Relaxed structures from a DFT study of the aqueous cleavage of the Al-O bond of Al(OH)2(H2O)-OSi(OH)3 (a cluster model of a silicate of Al) by HF; 3 further explicit waters

They can include metastable forms and fragments. Learned potentials proposed many of the starting structures.

The reactants' complex (1 Al, 1 F, 14 H, 10 O and 1 Si atoms, singlet), relaxed in B3LYP-D4 in a continuum of water:
27
pbc="F F F"
O 1.612 2.03 -0.022
Si 1.847 0.491 0.479
O 1.281 0.351 2.024
O 3.482 0.313 0.447
O 1.096 -0.578 -0.465
Al -0.523 -1.141 -0.742
O -0.724 -1.343 -2.487
O -0.885 -2.488 0.296
O -1.644 0.262 -0.298
F -0.3 0.6 -3.819
O -1.442 0.953 2.198
O -0.62 2.266 -1.682
O 0.45 -2.125 2.644
H 0.84 2.194 -0.611
H 1.057 -0.579 2.314
H 3.866 -0.449 0.905
H -1.485 -1.839 -2.823
H -1.776 -2.86 0.329
H -1.66 0.536 0.681
H -1.422 1.095 -0.813
H -0.49 -0.265 -3.267
H -1.65 1.888 2.35
H -0.461 0.886 2.266
H -1.057 3.111 -1.87
H -0.478 1.827 -2.551
H 1.145 -2.797 2.697
H -0.058 -2.339 1.818

The products' complex (1 Al, 1 F, 14 H, 10 O and 1 Si atoms, singlet), relaxed in B3LYP-D4 in a continuum of water:
27
pbc="F F F"
O -1.888 -1.732 -0.189
Si -1.859 -0.456 -1.243
O -3.202 -0.452 -2.181
O -1.78 0.862 -0.292
O -0.642 -0.558 -2.312
Al 1.694 1.586 0.807
O 2.896 0.817 -0.201
O 0.389 2.253 -0.147
O 0.893 0.325 1.851
F 2.367 2.709 1.894
O 0.715 -2.059 0.89
O 1.818 -1.247 -1.489
O -1.618 0.698 2.443
H -2.172 -2.592 -0.534
H -4.065 -0.326 -1.76
H -0.944 1.435 -0.304
H 3.764 0.616 0.174
H 0.571 2.892 -0.85
H 0.864 -0.637 1.494
H -0.046 0.519 2.178
H 2.419 -1.665 -2.123
H 1.191 -1.962 0.031
H -0.231 -2.074 0.628
H 2.311 -0.478 -1.082
H 0.276 -0.803 -2.019
H -1.842 1.552 2.844
H -1.876 0.777 1.493

An intermediate (1 Al, 1 F, 14 H, 10 O and 1 Si atoms, singlet), relaxed in B3LYP-D4 in a continuum of water:
27
pbc="F F F"
O -1.062 -2.741 -2.421
Si -0.817 -1.697 -1.181
O -1.695 -2.346 0.031
O -1.396 -0.183 -1.583
O 0.721 -1.472 -0.813
Al 1.937 -0.655 0.106
O 1.614 -0.832 1.811
O 1.877 1.118 -0.335
O 0.566 1.519 -2.547
F 3.487 -1.176 -0.359
O -1.685 1.312 0.946
O -1.008 -1.013 2.301
O 0.619 2.679 1.283
H -0.662 -2.54 -3.28
H -0.268 2.228 1.222
H -2.288 -0.124 -1.96
H -1.222 -1.299 3.202
H 1.433 1.33 -1.222
H -0.229 0.989 -2.305
H -1.62 0.942 0.043
H 1.446 1.747 0.345
H 2.196 -0.42 2.464
H -1.545 0.531 1.53
H -1.53 -1.953 0.926
H -0.013 -0.961 2.243
H 0.892 2.588 2.209
H 0.248 2.428 -2.658

An intermediate (1 Al, 1 F, 14 H, 10 O and 1 Si atoms, singlet), relaxed in B3LYP-D4 in a continuum of water:
27
pbc="F F F"
O 0.71 3.596 0.249
Si 1.12 2.055 -0.104
O 1.105 2.017 -1.726
O 2.521 1.607 0.581
O -0.023 0.99 0.502
Al 0.074 -0.835 1.236
O 1.708 -0.498 1.821
O -0.192 -1.54 -0.382
O 0.145 -2.662 2.121
F -1.329 -0.545 2.185
O 1.015 -0.512 -2.56
O -2.431 1.535 -0.189
O -2.506 -0.763 -1.574
H 0.795 3.897 1.167
H 1.108 1.102 -2.128
H 2.415 0.771 1.134
H 2.224 -1.191 2.253
H -0.164 -2.506 -0.426
H 0.837 -3.283 1.836
H -0.682 -3.173 2.136
H -2.479 2.297 -0.787
H 0.603 -0.94 -1.759
H 1.898 -0.905 -2.633
H -2.593 0.733 -0.758
H -0.989 1.238 0.254
H -1.68 -1.106 -1.14
H -3.208 -1.378 -1.312
